Relaxed structures: LaPd on amorphous HfO2

The learned potential PET-MAD made the oxide and the electrode by melting and quenching. DFT then relaxed the atoms toward forces of 0.1 eV/Å.

A periodic stack of oxide and electrode (Hf42La24O84Pd23), relaxed in r2SCAN:
173
Lattice="10.5 0 0 0 10.5 0 0 0 26.7049" pbc="T T T"
Hf 8.771 0.651 0.029
O 8.828 2.74 0.217
O 10.464 9.871 0.203
Hf 5.452 0.209 0.298
Hf 4.157 5.669 0.277
O 7.407 9.71 0.739
Hf 7.092 6.807 0.886
O 1.212 2.164 0.955
O 0.27 7.634 1.334
O 3.558 4.226 1.638
O 4.759 9.398 1.558
O 0.559 4.617 1.715
O 5.802 5.634 1.726
O 3.314 6.793 1.775
O 1.977 10.029 1.787
O 6.229 1.165 2.107
O 9.149 0.521 2.221
O 8.673 6.25 2.21
Hf 0.131 9.48 2.358
Hf 2.053 3.242 2.466
O 6.745 7.904 2.638
Hf 3.358 8.627 2.648
Hf 0.103 6.232 2.823
Hf 7.261 9.866 2.833
O 3.203 1.747 3.336
Hf 4.286 5.473 3.332
O 9.092 8.57 3.517
O 1.297 7.88 3.613
Hf 5.135 1.592 3.703
O 0.718 2.336 3.729
O 5.138 3.604 3.931
O 2.331 4.786 3.917
Hf 7.782 6.84 4.032
O 5.681 10.138 4.136
Hf 9.334 1.798 4.213
O 4.095 7.427 4.204
O 2.954 9.83 4.281
O 0.184 10.409 4.441
O 8.063 3.312 4.509
O 8.034 0.299 4.635
O 9.522 5.85 4.596
Hf 1.955 0.999 4.859
O 6.277 5.758 4.857
O 7.452 8.264 5.444
Hf 2.089 8.423 5.514
Hf 9.285 9.248 5.585
O 5.845 1.718 5.692
Hf 6.363 3.717 5.668
Hf 2.767 4.521 5.926
Hf 9.561 4.283 6.045
O 10.012 2.24 6.098
O 2.598 2.499 6.064
Hf 4.846 6.687 6.102
Hf 6.359 10.157 6.139
O 0.246 8.095 6.291
O 0.888 4.898 6.426
O 4.859 8.83 6.493
O 2.835 6.819 6.567
O 2.004 10.244 6.571
O 4.747 4.579 6.817
O 7.7 4.077 7.111
O 8.24 10.079 7.085
La 1.052 1.672 8.046
La 0.772 6.541 8.279
La 3.672 9.212 8.497
La 4.449 3.449 9.122
La 8.523 4.284 9.359
La 8.325 9.899 9.42
Pd 5.633 0.139 9.776
Pd 1.321 3.873 9.801
Pd 0.6 9.792 10.088
Pd 2.899 1.127 10.255
Pd 3.345 6.219 10.431
Pd 9.153 7.174 10.415
La 6.235 6.976 10.528
Pd 7.652 2.026 11.049
Pd 5.879 4.221 11.389
La 0.436 1.738 11.882
Pd 3.043 3.66 12.037
La 2.691 8.834 11.961
La 0.812 5.644 12.086
Pd 5.561 9.068 12.236
Pd 10.325 8.551 12.518
La 4.771 1.532 12.622
La 8.055 10.213 13.053
La 4.407 5.949 13.57
La 7.665 3.643 13.699
Pd 1.657 6.951 14.556
Pd 9.724 1.752 14.789
Pd 10.207 4.55 14.752
La 8.804 7.036 14.955
La 2.121 3.168 15.06
La 0.972 9.784 15.149
Pd 6.727 1.249 15.211
La 5.288 8.996 15.467
Pd 3.787 0.924 15.646
Pd 8.582 9.864 16.014
Pd 3.47 5.439 16.247
Pd 6.328 6.161 16.205
Pd 8.436 4.485 16.923
Pd 2.725 8.177 16.959
La 5.64 3.014 17.105
La 9.507 1.891 17.746
La 0.684 5.78 17.724
Pd 2.637 3.468 18.103
Pd 0.228 9.102 18.098
La 4.545 6.646 18.533
La 7.977 8.406 18.464
La 2.445 0.427 18.634
O 5.576 1.705 19.483
O 8.342 0.085 19.828
O 0.214 1.708 20.105
O 0.274 5.154 20.149
O 6.066 8.993 20.135
Hf 4.293 3.106 20.224
O 7.774 6.94 20.434
Hf 1.255 3.428 20.547
Hf 6.5 0.376 20.631
Hf 10.2 10.301 20.575
O 4.899 6.741 20.835
O 2.929 1.809 20.982
O 2.971 4.512 20.994
Hf 9.412 6.145 21.274
O 1.777 9.87 21.286
O 5.51 4.134 21.557
Hf 6.451 7.749 21.724
O 10.033 8.362 21.659
O 8.63 4.385 21.756
O 7.297 1.601 22.012
O 5.073 0.348 22.256
Hf 4.146 5.583 22.283
Hf 3.139 0.411 22.497
Hf 1.467 8.184 22.459
Hf 7.108 3.504 22.553
O 7.256 9.513 22.578
O 9.935 0.339 22.653
O 0.939 3.299 22.686
O 2.372 6.434 22.755
O 8.094 7.091 23.04
O 10.446 6.098 23.095
O 3.168 8.997 23.271
O 5.168 7.118 23.374
Hf 9.049 8.932 23.57
Hf 10.095 2.072 23.669
O 3.471 4.27 23.715
Hf 6.659 0.647 23.889
O 5.584 2.438 24.045
Hf 1.475 4.937 24.025
O 8.133 2.355 24.145
O 7.205 4.742 24.147
O 0.584 8.716 24.12
O 2.69 1.245 24.249
Hf 8.919 5.887 24.579
O 9.991 3.998 24.669
O 8.361 10.336 24.846
Hf 4.194 8.13 24.868
Hf 3.836 2.81 25.049
O 5.362 9.876 25.095
O 9.14 7.76 25.375
O 0.176 1.474 25.459
O 3.001 6.554 25.514
O 2.031 3.732 25.677
O 0.423 5.896 25.724
Hf 7.134 3.492 25.763
O 2.465 9.108 25.978
O 6.813 1.436 26.096
Hf 0.702 7.888 26.063
O 5.17 4.008 26.155
O 5.49 7.175 26.307
O 7.979 5.333 26.427
Hf 1.838 0.493 26.491
Hf 0.17 3.639 26.627
O 3.765 1.326 26.655

A periodic stack of oxide and electrode (Hf42La24O84Pd23), relaxed in r2SCAN:
173
Lattice="10.5 0 0 0 10.5 0 0 0 25.7019" pbc="T T T"
O 9.524 7.823 0.205
O 6.722 9.217 0.171
Hf 5.345 3.014 0.362
O 4.613 1.109 0.508
O 7.24 2.109 0.631
Hf 2.573 7.299 0.867
O 1.219 5.574 0.952
O 3.846 8.88 0.955
O 9.317 10.347 1.083
O 7.153 6.769 1.628
Hf 5.604 8.186 1.659
Hf 0.252 1.28 1.797
O 3.893 3.07 1.842
O 9.78 3.298 1.759
O 4.178 6.465 1.838
O 2.357 0.579 1.917
O 6.101 4.18 1.895
Hf 9.882 8.531 2.077
O 1.429 8.186 2.239
Hf 7.69 3.039 2.584
O 9.609 6.482 2.63
O 5.698 10.002 2.57
Hf 4.205 1.103 2.669
Hf 0.246 4.826 2.666
Hf 4.238 4.756 2.913
O 8.754 1.297 3.106
O 8.196 8.722 3.143
O 0.196 10.221 3.19
O 6.213 1.826 3.326
O 2.225 4.875 3.523
O 0.83 2.309 3.591
Hf 7.751 6.645 3.684
Hf 7.239 0.018 3.799
O 8.212 4.599 3.795
O 5.884 7.642 3.78
Hf 1.828 9.245 4
O 3.618 10.207 4.229
O 3.604 2.248 4.389
O 0.436 7.771 4.511
O 5.063 4.947 4.633
O 3.018 7.65 4.802
Hf 10.069 1.126 4.85
O 0.214 4.799 4.919
Hf 1.862 3.174 5.178
Hf 4.801 8.521 5.319
O 8.417 2.278 5.394
O 8.653 10.101 5.369
O 5.982 10.342 5.427
Hf 1.629 6.293 5.463
O 8.428 7.078 5.536
O 0.86 10.111 5.667
Hf 4.164 1.011 6
Hf 9 4.049 5.979
Hf 9.782 8.509 6.072
O 2.747 4.754 6.325
Hf 5.182 4.361 6.546
O 7.134 4.709 6.488
O 2.568 1.979 6.766
O 5.342 7.383 6.768
O 3.731 9.702 6.806
O 5.417 2.398 6.852
O 0.801 7.217 6.983
La 7.61 0.796 7.273
La 7.256 6.618 7.935
La 1.234 0.401 8.072
Pd 9.902 3.001 8.252
Pd 8.887 9.118 8.635
La 2.262 3.85 8.74
La 4.101 8.225 8.784
La 0.15 7.072 9.251
Pd 4.982 5.184 9.361
La 5.825 2.519 9.767
Pd 6.386 9.937 9.775
Pd 3.594 0.673 10.16
Pd 2.344 6.063 10.621
La 9.101 4.03 10.765
La 8.767 0.437 11.057
Pd 1.159 1.612 11.156
Pd 3.616 3.486 11.416
La 7.361 7.29 11.475
La 1.77 9.102 11.749
Pd 4.824 9.059 11.782
Pd 6.3 4.401 12.111
Pd 0.106 6.163 12.274
La 4.171 6.345 12.708
La 4.283 1.119 13.005
Pd 7.316 1.999 13.043
Pd 9.393 8.483 13.083
La 1.513 3.756 13.199
La 10.092 0.529 14.146
La 8.62 4.765 14.175
Pd 3.546 8.921 14.302
Pd 6.381 6.376 14.648
La 6.709 9.423 14.616
La 1 7.471 15.07
La 5.222 3.652 15.194
Pd 2.721 2.403 15.69
Pd 7.541 1.505 15.804
Pd 8.633 7.635 15.816
Pd 3.887 6.533 15.932
Pd 1.709 10.369 15.928
Pd 4.688 0.501 16.012
La 10.491 2.568 16.784
Pd 7.699 4.146 16.872
Pd 10.064 5.552 16.853
La 2.232 4.885 17.745
La 3.271 8.827 17.655
La 6.245 6.555 17.848
La 9.515 9.583 17.826
Hf 3.704 1.622 18.268
Hf 7.363 1.817 18.461
O 7.257 10.044 18.642
O 9.409 1.58 18.791
O 1.924 2.339 18.859
O 5.374 2.498 18.867
Hf 8.847 4.867 19.287
O 4.155 10.452 19.289
O 4.928 7.886 19.572
O 5.225 5.175 19.664
O 0.765 10.254 19.693
O 7.801 6.547 19.782
O 7.625 3.438 19.89
O 2.46 5.593 20.008
Hf 5.893 9.74 20.012
O 0.074 4.04 20.055
Hf 0.43 1.803 20.164
O 10.415 7.145 20.322
O 6.7 0.997 20.73
Hf 5.628 3.447 20.722
Hf 4.112 6.437 20.775
Hf 0.663 8.884 21.074
Hf 0.815 5.576 21.218
O 4.1 2.33 21.333
O 2.393 7.813 21.377
O 9.682 1.054 21.636
Hf 8.127 7.173 21.667
O 6.588 8.716 21.711
O 1.361 2.276 21.941
O 9.246 5.355 21.948
O 9.392 8.743 22.033
O 4.464 4.749 22.077
Hf 7.844 1.24 22.375
O 6.821 3.039 22.427
O 6.821 5.879 22.64
O 1.9 4.856 22.734
O 4.524 7.304 22.721
Hf 3.058 3.041 22.821
O 1.153 9.666 22.932
O 0.639 7.009 23.347
Hf 8.135 4.32 23.352
Hf 2.652 8.07 23.416
Hf 0.407 1.528 23.637
O 9.004 2.535 23.649
O 6.72 0.23 23.745
Hf 5.936 8.792 23.741
Hf 5.072 5.569 23.86
O 8.039 7.874 23.859
O 2.729 1.401 23.968
O 4.03 9.46 24.044
O 9.277 0.074 24.128
Hf 10.059 8.674 24.058
O 0.914 3.333 24.463
O 4.258 3.777 24.537
Hf 0.906 5.242 24.607
O 2.96 6.404 24.701
O 9.317 5.326 24.77
O 6.737 4.702 24.906
O 5.77 7.136 25.047
O 1.671 8.719 25.219
Hf 2.874 0.124 25.53
Hf 7.818 6.602 25.473
Hf 7.801 0.334 25.564
O 0.891 0.929 25.609

A periodic stack of oxide and electrode (Hf42La24O84Pd23), relaxed in r2SCAN:
173
Lattice="10.5 0 0 0 10.5 0 0 0 25.4834" pbc="T T T"
O 1.187 0.49 0.229
O 7.902 2.829 0.389
Hf 1.247 4.089 0.373
Hf 0.652 7.526 0.838
O 9.869 5.828 0.894
Hf 6.194 9.437 0.877
O 4.866 2.467 1.013
O 7.263 5.453 1.065
O 2.044 5.928 1.098
O 10.377 2.863 1.175
O 3.987 0.023 1.513
O 4.613 6.082 1.451
O 2.198 8.728 1.548
Hf 10.273 0.662 1.646
Hf 6.729 1.596 1.58
O 7.668 7.923 1.632
O 2.553 3.517 1.825
O 10.153 9.041 1.758
Hf 8.709 4.101 1.874
O 7.928 10.421 1.922
Hf 3.606 1.887 2.647
Hf 6.307 6.577 2.555
O 5.305 8.528 2.598
O 1.599 0.904 2.681
Hf 3.288 5.224 2.864
O 8.352 2.337 2.987
Hf 3.397 9.082 3.06
O 5.654 1.371 3.279
Hf 8.667 8.951 3.297
O 9.935 4.694 3.444
O 7.319 4.836 3.41
O 2.815 7.194 3.483
O 4.415 3.597 3.566
O 9.888 0.198 3.769
O 4.999 5.931 4.14
O 7.477 7.445 4.123
O 10.039 7.534 4.085
O 3.628 0.295 4.199
O 1.931 5.135 4.39
Hf 1.303 0.548 4.673
O 2.162 2.482 4.669
Hf 8.721 5.866 4.708
Hf 5.97 4.035 4.844
Hf 8.591 1.677 4.857
O 1.855 9.105 4.856
O 7.618 10.243 4.906
Hf 5.615 0.362 5.016
Hf 1.423 7.082 4.972
Hf 0.507 3.87 5.17
O 6.697 2.201 5.54
O 8.927 3.763 5.578
O 10.428 1.762 5.703
O 5.25 8.872 5.812
O 6.892 5.565 5.914
O 10.491 5.812 5.99
Hf 5.049 6.876 6.018
O 4.625 3.959 6.386
O 3.032 6.993 6.397
O 4.566 1.106 6.534
Hf 3.149 2.581 6.47
O 1.483 3.717 6.992
La 7.484 8.915 7.399
La 3.318 9.634 7.42
La 8.974 5.378 7.977
La 0.465 1.657 8.149
La 6.022 2.518 8.18
La 2.684 5.524 8.405
Pd 5.906 6.385 8.458
Pd 3.229 1.984 9.383
Pd 5.606 10.472 9.526
Pd 9.157 3.301 9.803
Pd 8.055 7.646 9.875
Pd 1.782 7.89 9.962
Pd 4.656 4.361 10.174
La 8.411 0.458 10.454
Pd 0.131 5.826 10.574
La 4.886 7.674 10.627
La 2.339 10.227 11.262
La 1.466 3.437 11.461
La 7.608 5.332 11.587
La 5.071 1.99 11.964
Pd 6.962 9.12 12.063
Pd 8.163 2.609 12.384
La 9.834 8.221 12.394
Pd 10.496 0.863 12.737
Pd 4.664 5.276 12.715
La 2.207 6.68 13.101
Pd 4.54 9.707 13.252
Pd 2.629 3.557 14.046
La 7.72 0.412 14.232
Pd 8.967 6.263 14.388
La 10.045 3.525 14.589
La 6.082 7.57 14.656
La 6.308 3.845 14.802
Pd 4.524 1.633 14.942
La 2.2 10.455 14.887
Pd 0.07 8.463 15.383
Pd 4.051 5.59 15.487
Pd 1.031 5.623 15.588
Pd 7.99 9.17 16.383
Pd 8.076 2.839 16.79
La 2.839 3.413 17.212
La 2.553 7.442 17.192
La 10.014 0.564 17.251
Pd 6.184 4.959 17.283
La 9.122 6.572 17.441
La 5.81 0.639 17.575
Pd 2.924 10.489 17.775
O 1.189 3.144 19.009
O 0.808 7.095 18.955
O 4.03 7.472 18.986
O 4.198 3.558 19.123
O 9.516 4.923 19.276
O 0.178 0.152 19.526
Hf 7.824 3.959 19.497
O 6.834 5.939 19.535
O 6.448 2.043 19.58
Hf 4.559 5.62 19.609
O 8.889 8.194 19.571
Hf 1.041 5.181 19.71
O 6.16 9.684 19.769
O 8.875 2.133 20.094
Hf 0.277 8.719 20.056
Hf 4.075 9.08 20.208
Hf 0.33 2.032 20.376
Hf 7.112 7.789 20.354
O 3.787 0.813 20.524
Hf 4.832 2.589 20.706
O 2.832 5.24 20.752
Hf 7.421 0.689 20.912
O 2.148 8.688 21.069
O 5.144 7.493 21.153
O 5.403 4.502 21.269
O 0.723 3.814 21.508
O 8.11 4.253 21.617
O 0.45 6.33 21.762
O 1.188 1.281 22.032
O 10.167 8.863 22.048
O 7.251 9.358 22.029
O 6.295 1.642 22.135
O 7.349 6.937 22.175
O 4.366 9.534 22.323
Hf 3.105 0.618 22.442
O 8.793 0.771 22.51
O 3.591 2.786 22.454
Hf 2.419 4.644 22.668
Hf 9.796 4.783 22.701
Hf 6.609 5.102 22.771
Hf 1.394 7.877 22.846
O 2.998 6.564 23.041
Hf 5.721 8.228 23.069
Hf 8.827 9.414 23.464
O 1.798 9.919 23.518
O 9.638 2.932 23.679
Hf 0.418 1.376 23.939
O 6.129 3.434 23.945
Hf 7.689 1.971 24.035
O 0.863 5.096 24.023
O 8.33 5.38 23.983
O 5.507 6.364 23.989
O 3.839 0.85 24.32
O 1.852 2.705 24.485
O 7.291 8.495 24.54
Hf 4.353 2.771 24.615
O 3.463 4.586 24.608
O 9.937 7.908 24.611
O 2.042 7.855 24.846
O 9.327 0.409 24.884
O 6.606 0.617 25.027
O 4.592 8.576 24.992
Hf 3.734 6.559 25.126
Hf 8.239 6.762 25.408
Hf 2.852 9.833 25.395

A periodic stack of oxide and electrode (Hf42La24O84Pd23), relaxed in r2SCAN:
173
Lattice="10.5 0 0 0 10.5 0 0 0 25.619" pbc="T T T"
O 9.451 0.503 0.04
O 4.615 0.529 0.077
Hf 5.663 4.632 0.062
Hf 3.039 1.882 0.353
Hf 3.431 7.282 0.374
Hf 7.415 7.386 0.442
O 1.131 1.278 0.637
O 9.344 6.252 0.831
O 7.089 0.078 0.87
O 5.438 7.993 0.944
O 9.062 3.047 0.971
O 1.72 6.343 1.253
O 4.239 5.639 1.353
O 3.148 8.926 1.465
O 0.567 9.375 1.535
Hf 7.271 2.108 1.603
O 6.989 5.578 1.611
Hf 5.098 9.899 1.673
Hf 9.078 9.752 1.793
O 2.787 3.171 1.929
O 5.611 3.398 1.881
Hf 9.067 4.769 2.135
O 7.799 8.262 2.303
O 3.389 0.759 2.404
Hf 2.481 5.061 2.71
O 0.375 4.019 2.794
O 8.595 0.905 2.859
O 5.907 1.138 2.948
Hf 1.951 9.911 2.966
Hf 5.5 5.269 3.143
O 7.864 3.467 3.189
Hf 4.261 2.593 3.365
O 5.194 9.199 3.563
O 9.758 9.168 3.712
O 8.988 5.905 3.872
O 0.887 0.875 4.046
O 3.755 6.147 3.97
Hf 8.079 7.741 4.226
Hf 0.829 2.863 4.324
O 1.239 5.776 4.449
O 6.248 6.881 4.434
O 2.622 8.788 4.388
O 2.742 3.579 4.561
O 5.673 3.832 4.612
Hf 9.242 0.32 4.745
Hf 5.818 0.16 4.808
Hf 4.349 7.9 4.938
O 4.302 1.399 5.143
Hf 7.564 3.266 5.134
O 7.609 9.535 5.104
O 9.53 2.344 5.173
Hf 10.076 5.694 5.627
O 7.217 1.403 5.712
O 9.315 7.562 5.933
Hf 2.558 5.249 5.963
O 0.687 3.936 6.177
O 5.18 9.351 6.268
O 8.341 4.635 6.37
O 3.764 6.766 6.508
O 9.795 10.297 6.691
O 1 6.532 6.931
Hf 0.211 8.518 7.252
La 4.028 1.692 7.425
La 10.394 1.957 7.723
La 7.379 9.613 7.678
Pd 3.419 4.292 8.563
La 7.245 4.865 8.591
La 3.838 7.445 8.709
Pd 2.295 10.304 8.666
La 0.685 5.564 9.172
Pd 9.127 7.679 9.18
Pd 7.521 1.283 9.46
Pd 6.409 7.582 9.89
Pd 5.348 2.826 9.975
Pd 9.443 3.522 10.027
La 1.036 9.159 10.745
La 2.479 2.365 10.79
La 4.902 10.331 10.879
Pd 9.914 1.128 11.022
Pd 2.402 6.271 11.203
Pd 8.215 5.814 11.371
La 8.248 9.174 11.591
La 5.128 5.315 11.73
La 7.641 2.758 12.296
La 0.25 4.808 12.687
Pd 5.863 8.011 12.755
Pd 4.96 2.587 13.008
Pd 2.941 0.488 13.181
Pd 10.342 7.796 13.218
La 2.9 7.771 13.621
La 0.146 0.722 13.856
La 5.743 0.043 14.444
La 7.901 6.247 14.433
Pd 5.218 4.954 14.643
Pd 8.301 9.29 14.681
La 2.884 3.378 15.003
Pd 0.666 5.682 15.378
Pd 5.312 7.586 15.541
Pd 6.411 2.51 15.667
Pd 3.228 9.528 15.752
La 0.143 8.651 16.197
Pd 1.399 1.052 16.385
Pd 8.33 0.728 16.903
La 9.764 3.375 17.056
La 2.896 6.739 17.114
Pd 8.942 6.106 17.244
La 5.979 4.459 17.53
La 4.103 0.825 17.633
La 7.14 8.485 17.599
O 0.293 8.961 18.635
Hf 10.493 0.437 18.846
O 0.313 2.599 19.141
O 5.495 2.14 19.179
O 7.872 3.717 19.228
O 3.674 7.607 19.227
Hf 7.457 1.789 19.261
O 1.659 5.655 19.252
Hf 0.119 7.109 19.554
O 6.093 9.327 19.642
O 3.285 3.716 19.759
O 5.714 5.482 19.794
O 3.557 0.344 19.944
O 8.537 7.632 19.858
O 8.72 0.206 20.055
Hf 3.697 5.753 20.16
Hf 7.7 5.577 20.252
Hf 1.219 3.851 20.374
Hf 4.209 8.995 20.584
O 9.863 5.396 20.652
Hf 4.228 2.234 20.796
O 0.623 0.511 20.887
O 1.147 7.674 21.076
Hf 7.499 8.932 21.072
O 7.457 1.863 21.381
O 2.364 2.578 21.734
O 4.114 7.022 21.73
O 2.336 5.218 21.835
O 7.106 7.024 21.76
Hf 9.419 1.153 21.878
O 10.368 3.13 21.893
O 5.619 9.101 22.131
O 7.725 4.48 22.216
O 2.824 9.239 22.166
O 4.996 3.384 22.263
Hf 2.034 0.614 22.357
O 4.103 0.939 22.433
O 8.543 9.866 22.565
Hf 9.625 4.812 22.664
Hf 2.121 7.26 22.742
Hf 6.78 2.741 23.131
O 0.043 6.552 23.206
Hf 5.716 7.09 23.257
O 0.306 0.621 23.488
Hf 3.16 4.076 23.475
O 6.33 0.817 23.726
O 8.718 2.008 23.69
Hf 4.636 10.101 23.809
O 4.757 5.406 23.932
O 4.031 8.049 24.175
O 2.605 0.13 24.398
O 2.333 5.76 24.401
O 6.608 8.668 24.404
O 1.81 2.867 24.453
Hf 7.892 10.271 24.48
O 10.178 4.424 24.592
O 6.941 6.06 24.652
O 1.428 8.104 24.701
Hf 10.299 2.401 25.066
O 4.197 3.276 25.062
O 6.846 3.09 25.195
Hf 0.441 6.292 25.212
Hf 0.828 9.982 25.22
O 8.955 8.663 25.493

A periodic stack of oxide and electrode (Hf42La24O84Pd23), relaxed in r2SCAN:
173
Lattice="10.5 0 0 0 10.5 0 0 0 25.6127" pbc="T T T"
Hf 6.265 4.015 0.207
Hf 7.64 6.919 0.232
Hf 4.707 10.312 0.232
Hf 1.445 1.445 0.475
Hf 10.481 8.706 0.741
Hf 8.004 1.224 0.916
O 5.972 1.948 0.888
Hf 2.648 4.501 0.861
O 10.034 2.206 1.104
O 7.879 5.064 1.208
O 1.391 10.118 1.301
O 9.127 10.093 1.503
O 0.315 4.793 1.639
O 9.126 7.532 1.646
O 2.268 2.687 1.891
O 1.195 7.631 1.941
O 4.036 9.302 1.921
O 6.639 10.21 1.918
O 5.593 4.404 2.137
O 6.718 7.304 2.089
O 7.877 2.537 2.503
O 2.728 5.487 2.604
Hf 8.024 8.811 2.784
O 4.202 1.231 2.937
Hf 5.785 2.595 3.041
Hf 9.79 3.258 2.951
Hf 2.308 9.021 2.979
Hf 7.051 5.616 3.178
Hf 1.005 5.92 3.321
Hf 5.258 10.088 3.487
O 9.116 4.955 3.737
O 1.599 0.29 3.783
Hf 2.587 2.239 3.866
O 1.073 3.732 4.047
O 6.598 8.878 4.341
O 9.295 9.387 4.293
O 6.402 1.137 4.417
O 9.539 1.921 4.449
O 4.228 3.229 4.407
O 1.453 7.709 4.392
O 6.813 3.853 4.512
O 5.362 6.054 4.511
O 3.855 9.012 4.465
O 8.047 6.972 4.552
Hf 0.02 0.265 5.062
Hf 7.732 2.112 5.687
O 0.58 5.653 5.679
Hf 4.968 7.675 5.704
O 1.816 1.966 5.797
Hf 5.236 4.426 5.82
Hf 8.918 5.641 5.84
Hf 7.967 8.761 5.986
O 8.637 0.33 6.393
O 8.875 3.655 6.419
Hf 1.315 3.827 6.448
Hf 1.192 7.656 6.487
O 0.746 9.643 6.524
O 3.206 7.35 6.602
O 9.559 7.509 6.629
O 3.249 4.256 6.672
O 6.009 9.153 6.677
O 6.111 2.759 6.819
Pd 6.555 6.163 7.593
La 3.764 1.874 7.823
La 10.19 0.037 8.568
La 3.627 6.02 8.633
La 7.515 3.711 8.746
Pd 0.895 2.685 8.926
La 8.996 7.17 9.021
La 5.893 9.358 8.952
Pd 2.792 9.84 9.292
Pd 1.2 7.622 9.408
Pd 4.514 3.377 10.136
Pd 6.441 1.313 10.323
La 0.935 4.723 10.875
Pd 4.074 8.052 10.903
Pd 8.049 9.333 10.98
La 2.532 1.2 11.329
Pd 0.224 9.518 11.457
La 6.47 6.377 11.636
La 9.226 1.558 11.756
Pd 3.687 5.4 11.934
Pd 9.588 7.033 11.864
Pd 8.572 4.42 12.244
La 5.636 3.136 12.665
La 5.805 9.883 12.667
La 2.068 7.913 12.86
Pd 0.837 2.874 13.324
Pd 3.504 0.851 13.998
Pd 10.42 5.523 14.111
Pd 5.3 6.938 14.227
Pd 8.17 0.285 14.431
La 8.722 7.968 14.373
La 2.689 4.822 14.715
La 0.734 0.312 14.889
La 8.612 3.09 14.963
Pd 5.912 1.733 15.166
Pd 1.239 7.547 15.594
La 4.194 9.068 15.86
Pd 0.789 3.208 16.137
La 5.884 4.887 16.447
Pd 6.748 7.611 16.701
La 3.83 1.764 17.247
La 9.828 5.584 17.289
O 7.837 3.991 17.403
Pd 1.854 9.636 17.391
La 7.245 0.232 17.45
Pd 2.748 4.102 17.943
La 3.041 6.718 18.337
La 0.326 1.927 18.66
O 6.084 2.098 19.014
O 0.741 6.39 19.067
O 8.592 1.461 19.32
Hf 6.986 7.625 19.276
Hf 7.689 3.449 19.375
O 9.659 4.068 19.388
O 8.859 8.589 19.433
O 3.387 1.452 19.716
O 5.049 7.217 19.744
O 6.743 9.797 19.742
O 6.963 5.385 20.004
Hf 0.182 8.074 20.111
O 0.294 10.22 20.062
Hf 2.4 10.217 20.082
O 2.388 8.183 20.248
Hf 5.483 0.855 20.5
Hf 3.132 3.283 20.629
Hf 0.456 5.015 20.625
Hf 8.629 10.335 20.699
O 1.097 2.909 20.932
O 2.545 5.261 21.036
O 9.669 6.558 21.022
O 4.247 9.803 20.99
Hf 4.17 7.818 21.376
O 7.647 3.354 21.496
O 4.774 2.475 21.66
O 7.02 0.667 21.938
Hf 6.511 5.009 22.009
O 2.023 0.355 22.107
O 9.54 1.153 22.075
O 0.477 8.47 22.111
O 8.351 8.889 22.158
O 4.659 5.808 22.61
Hf 0.752 1.902 22.735
O 0.595 5.543 22.779
O 7.733 6.158 22.825
O 5.529 8.284 22.799
O 2.704 3.249 22.92
O 2.864 7.517 22.936
Hf 9.537 7.203 23.082
Hf 8.042 2.232 23.202
Hf 2.494 5.342 23.157
Hf 1.761 9.281 23.485
O 9.844 3.161 23.566
Hf 7.025 9.549 23.561
O 6.198 3.425 23.672
Hf 4.417 2.338 23.793
O 5.386 0.54 24
O 0.808 0.569 24.351
Hf 4.556 7.349 24.403
O 7.982 0.612 24.545
O 0.534 8.138 24.562
O 8.426 8.348 24.614
O 3.414 9.08 24.814
O 9.327 5.969 24.851
O 3 6.013 25.061
O 1.336 3.576 25.169
O 5.941 5.981 25.176
O 3.311 1.251 25.287
O 8.061 3.055 25.267
O 5.953 8.681 25.283
O 4.228 3.712 25.373
Hf 9.833 4.165 25.442
